Relaxed structures: amorphous Hf61Lu39 oxynitride with 50% N

A learned potential made each cell by melting and quenching, and DFT then relaxed it at 0 K.

A cell of the glass, with its volume free (Hf26Lu16N30O31), relaxed in r2SCAN+rVV10:
103
Lattice="11.1705 0 0 0 11.1705 0 0 0 11.1705" pbc="T T T"
N 1.656 7.906 0.066
Lu 6.534 9.677 0.131
Lu 8.521 2.049 0.162
N 3.775 5.196 0.165
Hf 3.145 9.285 0.334
Hf 2.536 3.682 0.409
Hf 5.759 3.839 0.487
N 10.651 2.53 0.638
Lu 10.372 4.891 0.701
N 2.692 0.192 0.768
O 8.203 4.14 0.911
Hf 7.524 6.322 0.922
Hf 4.741 0.852 1.228
N 4.181 2.746 1.209
O 9.467 6.706 1.447
Lu 10.988 8.462 1.378
O 6.684 2.044 1.595
Lu 2.795 6.671 1.575
O 6.199 4.935 2.136
O 1.65 3.518 2.313
N 6.248 10.314 2.294
O 6.618 7.55 2.429
N 3.148 8.998 2.418
O 0.426 10.24 2.413
Hf 10.918 2.583 2.619
Hf 2.186 11.08 2.823
O 10.09 4.407 2.851
N 0.937 6.789 2.873
Lu 7.903 3.785 3.07
N 9.537 8.762 3.144
O 9.056 1.808 3.166
N 3.708 5.389 3.241
N 4.18 0.798 3.293
Lu 4.1 3.113 3.427
Lu 6.846 0.896 3.601
Lu 9.933 6.538 3.622
Hf 7.719 8.952 3.635
Hf 5.473 6.237 3.679
Hf 4.684 9.722 3.728
O 0.868 1.247 3.769
Lu 1.673 5.015 3.968
O 7.894 5.719 3.966
Lu 10.372 10.782 4.162
O 6.131 2.887 4.449
Lu 2.024 8.107 4.435
O 4.441 7.871 4.659
O 8.263 10.816 4.671
N 2.762 10.379 4.89
O 0.185 3.798 5.068
N 5.717 10.779 5.265
O 0.254 9.17 5.36
N 3.168 2.713 5.484
N 5.613 5.608 5.587
Hf 4.005 0.762 5.745
N 7.941 8.366 5.657
Hf 1.057 2.203 5.801
N 2.013 6.24 5.764
O 10 6.439 5.801
O 10.631 0.986 6.036
Lu 7.722 6.164 6.121
Hf 5.684 3.725 6.384
Hf 3.936 6.546 6.536
Hf 7.293 10.165 6.486
Hf 10.082 8.348 6.717
Hf 1.73 10.109 6.781
Lu 0.409 5.402 6.905
Lu 9.161 2.327 7.095
N 7.58 3.915 7.058
N 2.751 8.471 7.372
N 2.659 0.685 7.476
O 5.103 1.947 7.498
O 8.015 0.647 7.595
N 0.945 3.266 7.631
N 4.166 4.759 7.757
Hf 3.075 2.989 7.892
O 5.16 7.485 7.897
N 0.052 9.788 7.919
O 5.918 10.294 8.005
O 8.684 9.171 8.119
O 7.938 6.394 8.208
N 10.849 7.08 8.259
Hf 4.385 9.159 8.621
Hf 6.306 0.944 9.017
Hf 7.858 4.514 9.142
N 9.353 2.95 9.184
Hf 9.852 10.57 9.224
Hf 0.917 8.356 9.297
Hf 9.048 7.486 9.473
O 2.552 9.799 9.54
Hf 0.188 2.869 9.647
O 0.284 0.766 9.688
Lu 4.712 6.205 9.679
N 2.554 2.578 9.826
Hf 2.29 0.593 9.893
O 6.693 2.758 10.011
O 7.985 0.107 10.288
O 9.188 5.664 10.276
N 5.084 0.107 10.414
N 10.36 9.036 10.397
N 6.48 5.423 10.476
O 0.847 4.565 10.572
N 4.74 8.366 10.553
O 7.713 7.977 10.932

A cell of the glass, with its volume free (Hf26Lu17N31O31), relaxed in r2SCAN+rVV10:
105
Lattice="11.2595 0 0 0 11.2595 0 0 0 11.2595" pbc="T T T"
Hf 3.089 0.817 0.05
Hf 0.011 10.489 0.063
O 9.58 0.383 0.242
N 2.391 2.873 0.338
O 9.287 6.07 0.304
O 0.828 5.614 0.523
O 4.238 7.236 0.491
Lu 10.994 7.538 0.731
Lu 7.387 4.837 0.816
Lu 2.879 8.84 0.831
O 7.612 2.236 0.873
O 10.485 2.727 1.096
N 1.413 0.226 1.169
O 7.434 9.418 1.257
Hf 5.675 2.175 1.441
Lu 2.934 5.454 1.353
O 5.191 4.111 1.477
Lu 6.061 7.815 1.563
Lu 10.506 4.78 1.696
O 4.3 0.734 1.774
Hf 1.115 2.311 1.83
N 10.767 9.515 1.808
O 2.032 7.371 2.276
O 8.674 4.259 2.63
O 6.734 6.052 2.57
Lu 8.658 2.091 2.714
O 10.486 6.621 2.843
Lu 8.828 9.635 2.873
N 4.682 9.164 2.973
Hf 0.531 10.794 3.089
N 0.922 3.98 3.187
O 2.133 1.361 3.444
N 6.353 2.504 3.388
N 3.912 5.788 3.464
Hf 3.706 11.111 3.475
N 10.794 1.325 3.618
Hf 5.575 4.589 3.582
O 8.307 0.194 3.793
Lu 8.574 6.183 3.83
Hf 3.395 7.708 3.826
N 2.142 9.916 4.02
Lu 0.768 5.919 4.243
N 7.717 8.248 4.175
Hf 0.88 2.549 4.767
Hf 5.963 9.211 4.78
N 10.578 9.905 4.776
O 7.342 4.82 4.994
N 4.819 0.2 5.114
O 1.848 7.601 5.157
Hf 5.992 1.998 5.334
Hf 9.7 0.644 5.361
N 4.942 3.808 5.557
N 10.018 5.661 5.577
Hf 1.084 9.426 5.721
N 4.775 7.867 5.806
Lu 8.88 8.74 6.034
N 7.949 1.751 6.093
Hf 8.899 3.804 6.145
N 2.345 2.133 6.193
N 10.636 2.388 6.216
N 1.569 5.318 6.403
N 6.96 9.716 6.488
Hf 3.096 4.003 6.685
Lu 6.071 5.535 6.664
Hf 3.623 0.649 6.831
Lu 2.952 7.11 7.045
O 1.802 10.809 6.979
Hf 11.096 6.287 7.224
N 9.554 10.56 7.272
Hf 7.666 0.123 7.601
N 0.87 8.211 7.575
N 5.482 1.549 7.68
N 7.793 4.416 7.69
O 4.171 5.456 7.729
O 9.419 7.61 7.843
O 4.173 10.161 7.836
Hf 5.7 8.755 7.853
Lu 0.899 1.585 8.065
O 6.484 6.939 8.344
O 2.289 3.439 8.529
Hf 10.575 9.246 8.574
Hf 6.862 2.96 8.829
O 3.889 7.914 8.846
O 10.65 5.454 8.928
N 2.899 0.868 9.107
Hf 2.414 9.876 9.106
N 6.622 10.087 9.136
O 0.41 10.891 9.232
N 7.985 1.263 9.343
Hf 5.097 0.213 9.378
Lu 8.441 6.048 9.358
O 11.018 2.595 9.608
O 5.581 4.311 9.623
Hf 3.764 3.34 9.945
Hf 4.785 6.318 9.877
Lu 0.971 4.439 9.998
O 8.247 3.925 10.25
N 3.166 5.214 10.388
O 9.687 9.044 10.375
Hf 9.329 2.205 10.597
N 5.08 1.785 10.702
N 1.224 8.825 10.658
N 3.803 10.219 10.666
Lu 8.029 10.363 10.759
O 6.626 6.511 10.956

A cell of the glass, with its volume free (Hf26Lu16N30O31), relaxed in r2SCAN+rVV10:
103
Lattice="11.1476 0 0 0 11.1476 0 0 0 11.1476" pbc="T T T"
N 4.519 5.532 0.183
Lu 8.115 5.493 0.174
O 1.047 6.757 0.209
O 0.046 9.444 0.196
N 5.697 9.451 0.161
N 1.614 0.74 0.397
O 2.657 9.099 0.441
N 6.679 1.045 0.561
Hf 5.551 7.434 0.58
O 9.871 1.864 0.651
O 3.981 2.092 0.79
O 8.77 10.197 0.842
Lu 10.65 0.117 1.514
Hf 0.236 5.27 1.471
Hf 6.797 10.382 1.511
Lu 3.373 10.79 1.649
Hf 2.043 2.534 1.718
Hf 1.152 8.326 1.666
N 7.132 6.832 1.756
Hf 8.939 8.066 1.772
Hf 5.728 2.237 1.888
N 6.908 3.862 1.859
N 9.738 6.092 2.093
Lu 5.068 5.231 2.408
N 4.647 7.372 2.566
N 10.614 8.881 2.74
O 5.258 10.986 2.68
N 0.711 3.713 2.762
N 1.421 6.639 2.946
O 7.706 9.318 3.02
N 2.53 1.188 3.144
O 3.407 3.909 3.075
O 2.247 9.533 3.053
Lu 8.185 5.275 3.378
N 10.591 0.854 3.897
N 5.577 2.004 4.044
Lu 6.561 7.757 4.118
Lu 3.349 7.98 4.1
O 9.066 3.524 4.15
Hf 1.935 5.055 4.153
Hf 10.901 2.872 4.414
O 6.124 5.453 4.386
Hf 10.771 7.326 4.361
Hf 3.6 2.371 4.531
N 8.788 7.296 4.53
Lu 9.331 10.111 4.504
Lu 1.401 10.966 4.523
Lu 7.654 2.093 4.722
O 11.127 5.208 4.824
O 5.02 9.131 4.783
Hf 5.436 11.035 4.771
N 7.42 11.1 5.088
O 0.137 9.248 5.176
O 3.46 0.485 5.449
O 1.786 3.269 5.438
N 3.179 6.128 5.493
N 4.315 3.439 6.236
Hf 5.166 5.534 6.187
O 6.222 7.178 6.449
O 10.468 3.158 6.536
N 0.453 7.161 6.533
O 3.117 8.819 6.724
N 9.611 10.648 6.793
O 1.348 11.028 6.833
N 7.609 2.146 6.912
Hf 10.844 5.234 6.867
Hf 0.004 9.25 7.241
Hf 7.666 11.137 7.164
N 5.395 0.29 7.251
Hf 2.377 7.057 7.285
Hf 3.375 10.695 7.287
Hf 5.56 2.417 7.433
Lu 10.827 1.198 7.587
Hf 2.807 3.822 7.611
O 6.409 4.531 7.562
N 9.255 5.588 8.035
Hf 8.325 3.744 8.097
Lu 7.621 7.349 8.073
N 3.776 5.654 8.265
O 9.711 8.325 8.363
N 1.07 5.098 8.483
O 7.229 9.478 8.487
O 1.524 2.333 8.605
N 4.241 2.952 8.946
O 1.4 8.346 8.851
O 9.75 2.523 9.097
O 11.062 10.697 9.063
O 7.923 0.541 9.355
N 3.376 11.052 9.352
Hf 5.534 4.956 9.581
Lu 10.731 6.887 9.59
Lu 5.819 10.78 9.634
Hf 0.234 3.622 9.749
N 7.356 3.718 9.927
N 6.628 6.607 9.916
Lu 9.17 9.796 9.866
Hf 2.942 1.807 10.111
Hf 1.58 10.086 10.175
Lu 2.639 5.684 10.365
Hf 8.22 2.01 10.748
O 10.259 4.939 10.788
O 9.148 7.632 10.894
N 1.748 3.765 11.1

A cell of the glass, with its volume free (Hf25Lu16N30O29), relaxed in r2SCAN+rVV10:
100
Lattice="11.1391 0 0 0 11.1391 0 0 0 11.1391" pbc="T T T"
O 5.764 2.649 0.16
Hf 1.031 8.487 0.169
O 10.391 10.395 0.304
Lu 1.542 0.539 0.437
N 7.878 0.755 0.568
Lu 1.711 4.111 0.576
Hf 3.716 6.612 0.61
N 1.597 6.595 0.803
Lu 7.812 3.085 0.873
O 3.743 4.534 0.962
Lu 4.292 9.599 1.208
O 8.53 7.625 1.393
O 2.123 9.838 1.496
N 2.123 2.243 1.629
O 10.955 4.947 1.619
N 5.002 0.416 1.759
Hf 9.489 0.415 1.784
Lu 6.684 6.491 1.892
Lu 4.346 2.535 1.99
O 9.523 2.426 2.127
N 4.617 7.579 2.141
O 11.137 8.354 2.058
O 7.959 4.693 2.41
O 0.32 0.323 2.503
Hf 0.852 6.542 2.781
O 6.475 2.509 2.946
Hf 9.9 4.146 3.201
Hf 9.282 8.258 3.154
Lu 6.523 0.387 3.311
N 8.587 10.392 3.308
Hf 1.191 9.718 3.366
Hf 1.469 1.735 3.489
O 2.289 5.319 3.472
O 5.496 5.359 3.45
Hf 3.863 6.65 3.833
O 2.099 7.914 3.774
N 10.242 6.294 3.891
O 3.267 2.568 4.15
Hf 6.774 4.011 4.201
N 7.723 7.42 4.192
N 0.243 3.124 4.4
O 10.683 9.302 4.516
N 1.986 11.135 4.633
N 8.772 4.044 5.018
O 4.553 8.015 5.182
N 5.768 0.354 5.418
Lu 2.027 4.251 5.441
Hf 8.861 6.079 5.474
O 3.833 5.552 5.614
Hf 9.197 10.345 5.568
Hf 4.124 1.611 5.74
N 5.821 3.049 5.74
Hf 6.458 7.823 5.696
O 9.128 1.115 6.125
Hf 10.185 2.86 6.148
N 6.727 5.948 6.457
N 7.58 9.399 6.529
Hf 1.509 10.409 6.531
Hf 5.054 4.529 6.911
N 3.33 3.152 7.037
O 1.626 6.018 6.965
Lu 3.526 7.279 7.032
N 10.491 9.615 7.216
Hf 5.665 10.537 7.237
N 3.458 0.099 7.261
Lu 7.166 2.145 7.29
N 9.456 6.69 7.302
N 0.57 3.43 7.416
N 2.083 8.762 7.558
O 0.708 0.671 7.7
O 8.892 3.365 7.756
Lu 0.314 7.474 7.931
Hf 8.735 8.578 8.042
N 4.939 8.718 8.047
Hf 1.947 4.619 8.421
Lu 2.473 1.662 8.525
O 6.254 3.902 8.476
O 3.917 5.586 8.484
N 6.214 0.722 8.649
Lu 7.886 5.455 8.613
Hf 3.237 9.724 9.038
O 8.804 10.285 9.22
Hf 10.726 10.788 9.167
Lu 10.36 3.278 9.297
N 7.688 7.593 9.473
Hf 5.723 7.932 9.831
O 2.794 3.375 9.879
N 0.521 4.977 9.853
O 1.307 10.031 9.885
N 10.642 7.837 10.027
O 0.173 1.495 10.097
Lu 4.865 4.209 10.147
O 3.41 0.336 10.229
N 8.886 4.543 10.489
N 3.438 8.302 10.557
Hf 6.038 0.559 10.817
Hf 10.29 5.953 10.994
N 5.633 6.13 10.963
Lu 8.358 9.24 11.034
N 6.116 9.561 10.989
